Relaxed crystal structures

Ca4Sb2S (I-42d), relaxed in r2SCAN+rVV10:
{"group": "I-42d", "cell": {"a": 9.106, "c": 9.418}, "sites": [["Ca", "16e", 0.071, 0.1903, 0.3042], ["Sb", "8d", 0.3725, 0.25, 0.125], ["S", "4a", 0, 0, 0]]}

MgSb2S4 (Pnma), relaxed in r2SCAN+rVV10:
{"group": "Pnma", "cell": {"a": 11.497, "b": 3.82, "c": 14.463}, "sites": [["Mg", "4c", 0.3197, 0.25, 0.3349], ["Sb", "4c", 0.145, 0.25, 0.0577], ["Sb", "4c", 0.0431, 0.75, 0.384], ["S", "4c", 0.1942, 0.75, 0.2686], ["S", "4c", 0.4234, 0.25, 0.1785], ["S", "4c", 0.2233, 0.25, 0.4939], ["S", "4c", 0.4552, 0.75, 0.405]]}

CaSb2S4 (Pnma), relaxed in r2SCAN+rVV10:
{"group": "Pnma", "cell": {"a": 11.446, "b": 3.926, "c": 15.607}, "sites": [["Ca", "4c", 0.3262, 0.25, 0.3253], ["Sb", "4c", 0.1511, 0.25, 0.0444], ["Sb", "4c", 0.0404, 0.75, 0.3873], ["S", "4c", 0.1717, 0.75, 0.268], ["S", "4c", 0.4131, 0.25, 0.159], ["S", "4c", 0.2195, 0.25, 0.4874], ["S", "4c", 0.4642, 0.75, 0.4098]]}

K2Sb4S7 (R-3m), relaxed in r2SCAN:
{"group": "R-3m", "cell": {"a": 4.042, "c": 70.821}, "sites": [["K", "6c", 0, 0, 0.077], ["Sb", "6c", 0, 0, 0.6904], ["Sb", "6c", 0, 0, 0.4613], ["S", "3a", 0, 0, 0], ["S", "6c", 0, 0, 0.3766], ["S", "6c", 0, 0, 0.7717], ["S", "6c", 0, 0, 0.1473]]}

AgSbS2 (R-3), relaxed in r2SCAN+rVV10:
{"group": "R-3", "cell": {"a": 14.346, "c": 9.166}, "sites": [["Ag", "18f", 0.3399, 0.2493, 0.3372], ["Sb", "18f", 0.8309, 0.8795, 0.3212], ["S", "18f", 0.1662, 0.1213, 0.1813], ["S", "18f", 0.6816, 0.7678, 0.1622]]}

NaSbS2 (C2/c), relaxed in r2SCAN+rVV10:
{"group": "C2/c", "cell": {"a": 13.459, "b": 4.032, "c": 13.723, "beta": 99.09}, "sites": [["Na", "4a", 0, 0, 0], ["Na", "4e", 0, 0.4819, 0.25], ["Sb", "8f", 0.2426, -0.0365, 0.8708], ["S", "8f", 0.1277, 0.4595, 0.4326], ["S", "8f", 0.1352, 0.0318, 0.6947]]}

KSbS2 (C2/c), relaxed in r2SCAN+rVV10:
{"group": "C2/c", "cell": {"a": 14.765, "b": 4.1, "c": 14.16, "beta": 98.21}, "sites": [["K", "4a", 0, 0, 0], ["K", "4e", 0, 0.482, 0.25], ["Sb", "8f", 0.2397, 0.9522, 0.8678], ["S", "8f", 0.1412, 0.4754, 0.4317], ["S", "8f", 0.1476, 0.018, 0.6996]]}

CuSbS2 (C2/c), relaxed in r2SCAN+rVV10:
{"group": "C2/c", "cell": {"a": 11.701, "b": 4.66, "c": 12.526, "beta": 102.9}, "sites": [["Cu", "4a", 0, 0, 0], ["Cu", "4e", 0, 0.4862, 0.25], ["Sb", "8f", 0.2555, 0.0654, 0.8828], ["S", "8f", 0.099, 0.2685, 0.4094], ["S", "8f", 0.1303, 0.2052, 0.695]]}
